Relaxed structures: Fm-3m LaP(100) on Fd-3m ZnGa2O4(100)

2 cells of LaP(100) on 1 of ZnGa2O4(100), with [010] along [011]; the film is strained by −2.7% and −2.7% in the plane and +0.7% along its normal. The learned potential PET-MAD placed the film on the substrate, for up to three pairs of terminations. DFT then relaxed up to 6 Å on each side of the interface, with the rest of the substrate held and the rest of the film rigid, and the same atoms of each slab alone.

The interface (18 Ga, 16 La, 36 O, 16 P and 9 Zn atoms), relaxed in r2SCAN+rVV10:
95
Lattice="5.8848 0 0 0 5.8848 0 0 0 56" pbc="T T F"
O 1.43 2.676 6.913
O 4.224 3.878 6.932
Ga 5.842 3.439 7.275
Zn 2.922 2.997 7.968
O 0.058 4.543 9.021
O 5.827 1.24 9.07
O 2.95 1.308 9.194
Ga 4.431 5.833 9.219
Ga 1.42 0.058 9.273
O 2.896 4.616 9.276
Zn 0.006 2.873 10.199
O 1.605 0.027 11.206
Ga 2.963 1.48 11.231
Ga 2.927 4.418 11.249
O 4.273 5.873 11.178
O 1.61 2.937 11.328
O 4.279 2.945 11.325
Zn 5.872 0.001 12.314
O 2.942 1.605 13.226
O 2.942 4.279 13.226
Ga 1.471 2.942 13.321
Ga 4.414 2.942 13.321
O 0 1.605 13.416
O 0 4.279 13.416
Zn 2.942 0 14.361
O 1.337 2.942 15.307
O 4.548 2.942 15.307
Ga 0 1.471 15.401
Ga 0 4.414 15.401
O 1.337 0 15.496
O 4.548 0 15.496
Zn 2.942 2.942 16.442
O 0 1.337 17.387
O 0 4.548 17.387
Ga 1.471 0 17.482
Ga 4.414 0 17.482
O 2.942 1.337 17.577
O 2.942 4.548 17.577
Zn 0 2.942 18.522
O 1.605 0 19.468
O 4.279 0 19.468
Ga 2.942 1.471 19.563
Ga 2.942 4.414 19.563
O 1.605 2.942 19.658
O 4.279 2.942 19.658
Zn 0.002 0.001 20.567
O 2.945 1.597 21.572
Ga 1.491 2.943 21.647
Ga 4.41 2.943 21.617
O 2.945 4.289 21.572
O 0.017 1.611 21.689
O 0.018 4.276 21.69
Zn 2.992 0.001 22.785
Ga 5.855 1.438 23.616
O 4.587 2.944 23.606
Ga 5.857 4.45 23.616
O 1.273 2.944 23.664
O 4.646 0.001 23.815
O 1.304 0.003 23.947
Zn 3.023 2.947 24.773
Ga 1.809 0.008 25.848
O 2.884 1.478 25.958
O 2.87 4.414 25.958
La 4.335 0.017 27.686
La 1.758 2.956 27.777
P 4.777 2.959 28.003
P 1.259 0.014 28.1
P 4.456 0.018 30.86
P 1.611 2.96 30.9
La 4.536 2.96 30.879
La 1.539 0.017 30.953
P 1.562 0.018 33.942
La 4.504 0.018 33.942
La 1.562 2.961 33.942
P 4.504 2.961 33.942
La 1.562 0.018 36.988
P 4.504 0.018 36.988
P 1.562 2.961 36.988
La 4.504 2.961 36.988
P 1.562 0.018 40.034
La 4.504 0.018 40.034
La 1.562 2.961 40.034
P 4.504 2.961 40.034
La 1.562 0.018 43.08
P 4.504 0.018 43.08
P 1.562 2.961 43.08
La 4.504 2.961 43.08
P 1.561 0.024 46.107
La 4.507 0.024 46.073
La 1.565 2.966 46.073
P 4.504 2.967 46.107
La 1.568 0.028 49.038
La 4.51 2.97 49.038
P 4.51 0.029 49.092
P 1.567 2.971 49.092

The strained slab of Fm-3m LaP(100) alone (16 La and 16 P atoms), relaxed in r2SCAN+rVV10:
32
Lattice="5.8848 0 0 0 5.8848 0 0 0 34.56" pbc="T T F"
P 1.576 0.025 6.658
La 4.518 0.025 6.673
La 1.576 2.967 6.673
P 4.518 2.967 6.658
P 4.518 0.024 9.647
P 1.576 2.967 9.647
La 1.575 0.024 9.66
La 4.518 2.966 9.66
P 1.575 0.023 12.712
La 4.518 0.023 12.712
La 1.575 2.966 12.712
P 4.518 2.966 12.712
La 1.575 0.023 15.758
P 4.518 0.023 15.758
P 1.575 2.966 15.758
La 4.518 2.966 15.758
P 1.575 0.023 18.803
La 4.518 0.023 18.803
La 1.575 2.966 18.803
P 4.518 2.966 18.803
La 1.575 0.023 21.849
P 4.518 0.023 21.849
P 1.575 2.966 21.849
La 4.518 2.966 21.849
La 4.521 0.029 24.843
La 1.578 2.971 24.843
P 1.575 0.03 24.877
P 4.517 2.972 24.877
La 1.581 0.033 27.808
La 4.523 2.976 27.808
P 4.523 0.034 27.861
P 1.58 2.976 27.861

The interface (18 Ga, 16 La, 36 O, 16 P and 9 Zn atoms), relaxed in r2SCAN+rVV10:
95
Lattice="5.8848 0 0 0 5.8848 0 0 0 56" pbc="T T F"
O 1.332 3.342 6.693
O 4.409 5.254 7.081
Ga 5.814 4.226 7.165
Zn 2.412 2.984 8.161
Ga 4.343 5.882 8.882
O 5.83 1.241 9.011
O 2.846 1.336 9.099
O 0.041 4.487 9.097
O 2.821 4.586 9.237
Ga 1.335 0.024 9.327
Zn 5.871 2.815 10.164
O 4.246 0.009 11.042
O 1.597 0.03 11.205
Ga 2.969 1.47 11.194
Ga 2.954 4.426 11.195
O 1.618 2.926 11.279
O 4.271 2.94 11.279
Zn 5.804 0 12.239
O 2.942 1.605 13.174
O 2.942 4.279 13.174
Ga 1.471 2.942 13.269
Ga 4.414 2.942 13.269
O 0 1.605 13.364
O 0 4.279 13.364
Zn 2.942 0 14.309
Ga 0 1.471 15.35
O 1.337 2.942 15.254
O 4.548 2.942 15.254
Ga 0 4.414 15.35
O 1.337 0 15.444
O 4.548 0 15.444
Zn 2.942 2.942 16.39
O 0 1.337 17.335
O 0 4.548 17.335
Ga 1.471 0 17.43
Ga 4.414 0 17.43
O 2.942 1.337 17.525
O 2.942 4.548 17.525
Zn 0 2.942 18.47
O 1.605 0 19.416
O 4.279 0 19.416
Ga 2.942 1.471 19.511
Ga 2.942 4.414 19.511
O 1.605 2.942 19.606
O 4.279 2.942 19.606
Zn 5.883 5.83 20.546
O 2.946 1.62 21.501
O 2.945 4.269 21.496
O 0.009 1.599 21.606
Ga 4.424 2.949 21.579
Ga 1.458 2.97 21.586
O 5.873 4.259 21.721
Zn 3.02 5.871 22.615
Ga 0.043 1.345 23.508
O 1.284 2.857 23.562
O 4.555 2.875 23.614
O 4.623 0.031 23.699
Ga 5.811 4.399 23.831
O 1.421 5.821 23.787
Zn 2.957 2.438 24.509
O 0.171 4.585 25.686
Ga 1.766 5.562 25.76
O 2.323 1.424 25.892
P 2.524 4.708 27.837
La 5.418 4.633 27.95
P 5.428 1.695 28.238
La 2.502 1.781 28.163
P 5.435 4.675 31.146
La 5.434 1.739 31.162
P 2.49 1.752 31.217
La 2.487 4.699 31.21
La 2.487 1.747 34.229
P 5.429 1.747 34.229
P 2.487 4.689 34.229
La 5.429 4.689 34.229
P 2.487 1.747 37.275
La 5.429 1.747 37.275
La 2.487 4.689 37.275
P 5.429 4.689 37.275
La 2.487 1.747 40.32
P 5.429 1.747 40.32
P 2.487 4.689 40.32
La 5.429 4.689 40.32
P 2.487 1.747 43.366
La 5.429 1.747 43.366
La 2.487 4.689 43.366
P 5.429 4.689 43.366
La 2.49 1.752 46.36
P 5.429 1.753 46.394
P 2.487 4.695 46.394
La 5.433 4.695 46.36
La 5.435 1.756 49.325
La 2.493 4.699 49.325
P 2.492 1.757 49.378
P 5.435 4.7 49.378
